Relaxed point defects in ZnTa2O6 (Pbcn)

Each is one defect in a periodic cell, named by the atoms that it adds and removes. Nearby atoms may have rearranged, and its site needn't be the most stable one. Unless it was free, the lattice is the bulk crystal's, which may come from another functional.

One interstitial Na atom (NaO96Ta32Zn16, charge +1), loosely relaxed in r2SCAN:
145
Lattice="0 0 -10.118 9.4142 0 -5.059 0 -17.1189 0" pbc="T T T"
Zn 9.384 -15.446 -13.953
Ta 9.327 -9.47 -14.014
Ta 7.07 -12.351 -13.896
Zn 7.048 -6.725 -13.881
O 8.154 -10.741 -13.105
O 8.328 -2.206 -13.127
O 8.077 -16.542 -12.985
O 8.266 -13.558 -12.998
O 8.334 -7.942 -13.01
O 8.168 -4.955 -13.012
O 5.95 -12.123 -12.254
O 5.721 -9.091 -12.286
O 5.813 -3.563 -12.265
O 5.998 -0.622 -12.277
O 5.784 -14.906 -12.141
O 5.947 -6.303 -12.128
Ta 2.386 -16.15 -11.372
Ta 6.973 -16.215 -11.382
Ta 9.413 -13.633 -11.372
Ta 4.677 -13.318 -11.39
Zn 2.355 -10.341 -11.351
Zn 6.941 -10.273 -11.399
Ta 9.35 -7.557 -11.375
Ta 4.653 -7.546 -11.399
Ta 2.342 -4.749 -11.374
Ta 7.033 -4.741 -11.383
Zn 4.694 -1.787 -11.371
Zn 9.408 -1.707 -11.375
O 8.316 -15.026 -10.559
O 3.63 -14.898 -10.605
O 3.402 -6.33 -10.581
O 8.114 -6.326 -10.598
O 8.234 -12.278 -10.479
O 3.465 -12.139 -10.503
O 8.372 -9.186 -10.476
O 3.673 -9.129 -10.472
O 3.583 -3.581 -10.483
O 8.29 -3.592 -10.483
O 3.395 -0.609 -10.492
O 8.057 -0.636 -10.466
O 1.338 -16.533 -9.753
O 1.156 -13.538 -9.752
O 0.992 -7.909 -9.751
O 5.738 -7.92 -9.753
O 5.998 -16.531 -9.729
O 5.83 -13.516 -9.736
O 6.015 -10.776 -9.654
O 1.207 -4.953 -9.749
O 5.933 -4.953 -9.731
O 1.244 -10.744 -9.563
O 1.088 -2.214 -9.618
O 5.786 -2.22 -9.605
Ta 7.118 -12.38 -8.875
Ta 4.815 -9.494 -8.92
Zn 7.052 -6.721 -8.859
Ta 2.36 -0.966 -8.859
Zn 4.711 -15.322 -8.847
Ta 2.338 -12.33 -8.81
Ta 9.387 -9.454 -8.755
Zn 2.361 -6.798 -8.828
Ta 4.696 -3.76 -8.835
Ta 0.009 -3.748 -8.822
Ta 7.049 -0.969 -8.828
O 3.505 -10.776 -8.163
O 8.125 -10.757 -8.086
O 3.621 -2.222 -8.078
O 8.325 -2.213 -8.066
O 3.417 -16.531 -7.96
O 3.611 -13.526 -7.966
O 3.468 -4.983 -7.962
O 8.083 -16.535 -7.931
O 8.304 -13.543 -7.939
O 3.63 -8.01 -7.876
O 8.366 -7.893 -7.94
O 8.189 -4.94 -7.947
O 0.967 -9.106 -7.285
O 1.213 -12.361 -7.245
O 5.962 -12.136 -7.207
O 5.744 -9.128 -7.227
O 1.125 -3.608 -7.208
O 5.816 -3.574 -7.196
O 1.358 -0.647 -7.22
O 6.023 -0.603 -7.196
O 1.081 -15.051 -7.117
O 5.807 -14.897 -7.084
O 1.25 -6.355 -7.076
O 5.994 -6.299 -7.121
Zn 2.688 -9.626 -6.823
Ta 2.438 -16.219 -6.307
Ta 7.051 -16.147 -6.309
Ta 4.725 -13.328 -6.338
Na 0.178 -10.803 -6.279
Zn 7.013 -10.377 -6.343
Ta 4.811 -7.529 -6.289
Ta 9.413 -7.507 -6.323
Ta 2.352 -4.801 -6.315
Ta 7.085 -4.718 -6.307
Zn 4.722 -1.775 -6.321
O 3.643 -14.918 -5.563
O 3.454 -6.344 -5.563
O 8.336 -14.922 -5.536
O 8.323 -9.128 -5.479
O 8.133 -6.298 -5.542
O 3.514 -12.17 -5.404
O 8.21 -12.145 -5.398
O 3.714 -9.103 -5.37
O 3.576 -3.6 -5.429
O 8.295 -3.548 -5.421
O 3.408 -0.629 -5.411
O 8.098 -0.603 -5.404
O 1.338 -16.533 -4.696
O 6.027 -16.514 -4.677
O 1.149 -13.537 -4.696
O 5.846 -13.518 -4.673
O 1.006 -7.951 -4.713
O 5.768 -7.913 -4.677
O 1.232 -4.968 -4.674
O 5.933 -4.957 -4.686
O 1.079 -2.203 -4.561
O 5.791 -2.217 -4.555
O 5.992 -10.753 -4.54
O 1.22 -10.756 -4.394
Zn 4.704 -15.329 -3.79
Ta 2.347 -12.285 -3.842
Ta 4.706 -9.532 -3.775
Zn 2.337 -6.792 -3.823
Ta 4.688 -3.758 -3.798
Ta 0.002 -3.744 -3.801
Ta 2.343 -0.957 -3.771
Ta 7.061 -0.961 -3.799
Zn 0.032 -15.439 -3.725
O 3.454 -10.748 -2.994
O 3.611 -2.217 -3.025
O 3.391 -16.513 -2.894
O 3.581 -13.494 -2.893
O 3.659 -7.919 -2.897
O 3.48 -4.96 -2.884
O 1.122 -3.572 -2.152
O 1.321 -0.602 -2.159
O 1.253 -12.166 -2.114
O 1.031 -9.118 -2.105
O 1.266 -6.313 -2.053
O 1.09 -14.927 -2.024
Zn 0.001 -1.741 -1.256
Ta 0.039 -13.348 -1.244

One interstitial Na atom (NaO96Ta32Zn16, charge -1), loosely relaxed in r2SCAN:
145
Lattice="0 0 -10.118 9.4142 0 -5.059 0 -17.1189 0" pbc="T T T"
Zn 9.407 -15.387 -13.928
Ta 9.374 -9.486 -13.909
O 8.121 -10.744 -13.159
O 8.33 -2.212 -13.147
O 8.097 -16.528 -13.02
O 8.271 -13.52 -13.019
O 8.369 -7.935 -13.014
O 8.178 -4.967 -13.034
O 5.928 -12.126 -12.273
O 5.74 -9.147 -12.29
O 5.828 -3.588 -12.273
O 6.032 -0.622 -12.286
O 5.796 -14.949 -12.168
O 5.971 -6.329 -12.168
Ta 2.38 -16.178 -11.369
Ta 7.065 -16.184 -11.386
Ta 4.729 -13.389 -11.426
Zn 2.364 -10.326 -11.379
Zn 7.036 -10.312 -11.355
Ta 4.691 -7.572 -11.427
Ta 7.061 -4.781 -11.384
Zn 4.714 -1.781 -11.385
O 3.664 -14.957 -10.587
O 8.326 -14.933 -10.613
O 3.433 -6.343 -10.625
O 8.151 -6.343 -10.624
O 3.409 -12.263 -10.499
O 8.26 -12.109 -10.507
O 8.39 -9.151 -10.478
O 3.678 -9.135 -10.514
O 3.586 -3.593 -10.494
O 8.297 -3.593 -10.495
O 3.395 -0.632 -10.475
O 8.097 -0.622 -10.487
O 1.327 -16.538 -9.752
O 6.035 -16.533 -9.758
O 5.945 -13.46 -9.831
O 1.03 -7.945 -9.753
O 5.739 -7.879 -9.772
O 1.043 -13.612 -9.704
O 1.2 -10.76 -9.669
O 1.24 -4.973 -9.73
O 5.947 -4.964 -9.739
O 1.086 -2.216 -9.625
O 5.794 -2.215 -9.625
O 6.033 -10.66 -9.544
Zn 4.707 -15.407 -8.854
Ta 2.161 -12.317 -8.858
Na 4.709 -12.114 -8.854
Ta 4.71 -9.356 -8.854
Zn 2.33 -6.753 -8.857
Zn 7.087 -6.753 -8.853
Ta 0 -3.773 -8.855
Ta 4.708 -3.774 -8.854
Ta 2.352 -0.978 -8.852
Ta 7.064 -0.978 -8.854
Ta 7.259 -12.317 -8.85
O 3.385 -10.66 -8.164
O 3.622 -2.216 -8.082
O 8.33 -2.216 -8.083
O 8.091 -16.539 -7.955
O 8.377 -13.612 -8.004
O 8.219 -10.759 -8.04
O 8.389 -7.944 -7.958
O 3.47 -4.965 -7.97
O 8.176 -4.973 -7.98
O 3.383 -16.535 -7.948
O 3.474 -13.464 -7.879
O 3.678 -7.879 -7.937
O 6.01 -12.263 -7.21
O 1.16 -12.11 -7.201
O 1.028 -9.151 -7.232
O 5.742 -9.134 -7.196
O 1.12 -3.593 -7.215
O 5.831 -3.593 -7.214
O 1.319 -0.623 -7.219
O 6.021 -0.633 -7.231
O 5.755 -14.957 -7.121
O 1.092 -14.933 -7.094
O 1.267 -6.344 -7.086
O 5.984 -6.343 -7.084
Zn 2.382 -10.312 -6.355
Ta 2.352 -16.185 -6.321
Ta 7.038 -16.178 -6.337
Ta 0.002 -13.397 -6.324
Ta 4.69 -13.389 -6.284
Zn 7.054 -10.325 -6.33
Ta 0.001 -7.595 -6.325
Ta 4.725 -7.572 -6.282
Ta 2.356 -4.781 -6.325
Ta 7.065 -4.779 -6.327
Zn 0 -1.779 -6.324
Zn 4.702 -1.781 -6.323
O 8.306 -14.939 -5.577
O 8.156 -6.338 -5.554
O 3.622 -14.949 -5.54
O 3.447 -6.33 -5.54
O 8.193 -12.188 -5.434
O 3.491 -12.128 -5.436
O 3.678 -9.148 -5.419
O 8.366 -9.144 -5.432
O 3.589 -3.588 -5.436
O 8.297 -3.59 -5.438
O 3.384 -0.622 -5.42
O 8.088 -0.619 -5.432
O 1.32 -16.528 -4.687
O 6.024 -16.535 -4.701
O 1.148 -13.52 -4.69
O 1.049 -7.935 -4.697
O 5.749 -7.94 -4.673
O 1.238 -4.968 -4.676
O 5.947 -4.968 -4.677
O 5.831 -13.552 -4.646
O 5.968 -10.763 -4.593
O 1.298 -10.744 -4.552
O 1.086 -2.212 -4.562
O 5.793 -2.216 -4.565
Zn 0.009 -15.387 -3.778
Zn 4.707 -15.378 -3.796
Ta 2.36 -12.334 -3.796
Ta 7.059 -12.334 -3.795
Ta 0.046 -9.486 -3.801
Ta 4.709 -9.537 -3.796
Zn 2.354 -6.752 -3.795
Zn 7.063 -6.752 -3.796
Ta 0.002 -3.773 -3.796
Ta 4.708 -3.775 -3.796
Ta 2.355 -0.973 -3.785
Ta 7.062 -0.972 -3.804
O 3.451 -10.764 -2.999
O 3.623 -2.217 -3.023
O 3.394 -16.536 -2.888
O 3.589 -13.553 -2.946
O 3.668 -7.941 -2.919
O 3.47 -4.969 -2.914
O 1.227 -12.187 -2.157
O 1.052 -9.144 -2.16
O 1.12 -3.59 -2.153
O 1.329 -0.619 -2.156
O 1.113 -14.939 -2.013
O 1.261 -6.338 -2.038
Ta 0.002 -13.387 -1.266
Ta 0.001 -7.585 -1.267
Ta 2.351 -4.779 -1.264
Zn 0.001 -1.765 -1.266

One interstitial Na atom (NaO96Ta32Zn16, atomic moments summing to 0.8 μB), loosely relaxed in r2SCAN:
145
Lattice="0 0 -10.118 9.4142 0 -5.059 0 -17.1189 0" pbc="T T T"
Zn 9.408 -15.39 -13.93
Ta 9.372 -9.488 -13.908
Ta 9.413 -3.765 -13.913
O 8.122 -10.747 -13.158
O 8.331 -2.215 -13.149
O 8.098 -16.527 -13.02
O 8.276 -13.518 -13.019
O 8.371 -7.935 -13.014
O 8.182 -4.963 -13.028
O 5.926 -12.13 -12.281
O 5.74 -9.147 -12.291
O 5.83 -3.592 -12.274
O 6.034 -0.62 -12.286
O 5.797 -14.947 -12.173
O 5.975 -6.327 -12.165
Ta 2.378 -16.175 -11.371
Ta 7.066 -16.181 -11.387
Ta 4.728 -13.392 -11.421
Zn 2.365 -10.322 -11.379
Zn 7.036 -10.31 -11.356
Ta 4.693 -7.577 -11.427
Ta 7.061 -4.786 -11.382
Zn 4.715 -1.77 -11.384
O 3.666 -14.958 -10.586
O 8.327 -14.928 -10.611
O 3.432 -6.341 -10.627
O 8.149 -6.34 -10.625
O 3.41 -12.265 -10.498
O 8.258 -12.111 -10.511
O 3.679 -9.134 -10.513
O 8.39 -9.15 -10.477
O 3.587 -3.597 -10.493
O 8.297 -3.594 -10.495
O 3.395 -0.631 -10.474
O 8.098 -0.62 -10.488
O 1.327 -16.54 -9.752
O 6.036 -16.535 -9.76
O 5.947 -13.458 -9.836
O 1.03 -7.945 -9.753
O 5.738 -7.88 -9.771
O 1.051 -13.613 -9.713
O 1.202 -10.762 -9.667
O 1.235 -4.969 -9.737
O 5.943 -4.958 -9.744
O 1.085 -2.22 -9.626
O 5.794 -2.218 -9.625
O 6.033 -10.662 -9.547
Zn 4.707 -15.419 -8.854
Ta 2.157 -12.315 -8.857
Ta 7.261 -12.315 -8.851
Na 4.709 -12.116 -8.854
Ta 4.709 -9.361 -8.855
Zn 2.331 -6.765 -8.857
Zn 7.087 -6.765 -8.852
Ta 4.708 -3.764 -8.854
Ta 2.35 -0.973 -8.852
Ta 7.067 -0.973 -8.855
O 3.386 -10.662 -8.161
O 3.623 -2.218 -8.082
O 8.332 -2.22 -8.082
O 8.091 -16.54 -7.955
O 8.367 -13.613 -7.996
O 8.216 -10.762 -8.042
O 8.389 -7.945 -7.957
O 3.474 -4.959 -7.965
O 8.182 -4.968 -7.972
O 3.381 -16.536 -7.947
O 3.472 -13.46 -7.873
O 3.68 -7.881 -7.937
O 6.009 -12.265 -7.21
O 1.161 -12.112 -7.196
O 1.027 -9.15 -7.232
O 5.74 -9.133 -7.197
O 1.12 -3.594 -7.214
O 5.831 -3.597 -7.215
O 1.319 -0.621 -7.22
O 6.023 -0.631 -7.233
O 5.753 -14.958 -7.122
O 1.09 -14.928 -7.096
O 1.269 -6.34 -7.084
O 5.986 -6.341 -7.082
Zn 2.382 -10.309 -6.353
Ta 2.351 -16.182 -6.32
Ta 7.04 -16.175 -6.337
Ta 0.002 -13.399 -6.324
Ta 4.691 -13.392 -6.288
Zn 7.054 -10.321 -6.33
Ta 0.001 -7.6 -6.325
Ta 4.725 -7.577 -6.282
Ta 2.356 -4.786 -6.326
Ta 7.065 -4.785 -6.326
Zn 0.001 -1.772 -6.325
Zn 4.702 -1.77 -6.323
O 8.307 -14.936 -5.576
O 8.152 -6.336 -5.556
O 3.621 -14.947 -5.536
O 3.442 -6.328 -5.543
O 8.192 -12.186 -5.435
O 3.492 -12.131 -5.428
O 3.679 -9.148 -5.418
O 8.367 -9.144 -5.432
O 3.587 -3.591 -5.435
O 8.297 -3.595 -5.437
O 3.383 -0.621 -5.421
O 8.087 -0.618 -5.432
O 1.319 -16.527 -4.688
O 6.024 -16.535 -4.701
O 1.143 -13.518 -4.689
O 5.833 -13.547 -4.652
O 1.048 -7.936 -4.696
O 5.748 -7.942 -4.672
O 1.235 -4.963 -4.681
O 5.942 -4.964 -4.684
O 5.971 -10.766 -4.591
O 1.296 -10.747 -4.552
O 1.086 -2.215 -4.56
O 5.792 -2.218 -4.566
Zn 0.009 -15.39 -3.777
Zn 4.708 -15.38 -3.795
Ta 2.361 -12.334 -3.798
Ta 7.058 -12.333 -3.793
Ta 0.046 -9.488 -3.801
Ta 4.71 -9.54 -3.796
Zn 2.355 -6.765 -3.794
Zn 7.063 -6.765 -3.796
Ta 0.004 -3.765 -3.796
Ta 4.708 -3.766 -3.795
Ta 2.355 -0.968 -3.786
Ta 7.062 -0.967 -3.804
O 3.447 -10.767 -3.001
O 3.624 -2.218 -3.023
O 3.394 -16.536 -2.889
O 3.586 -13.547 -2.94
O 3.67 -7.943 -2.919
O 3.475 -4.964 -2.907
O 1.226 -12.186 -2.155
O 1.052 -9.144 -2.16
O 1.12 -3.595 -2.154
O 1.33 -0.618 -2.157
O 1.111 -14.937 -2.014
O 1.265 -6.336 -2.035
Ta 0.002 -13.385 -1.266
Ta 0.001 -7.591 -1.266
Ta 2.352 -4.785 -1.264
Zn 0.001 -1.755 -1.266
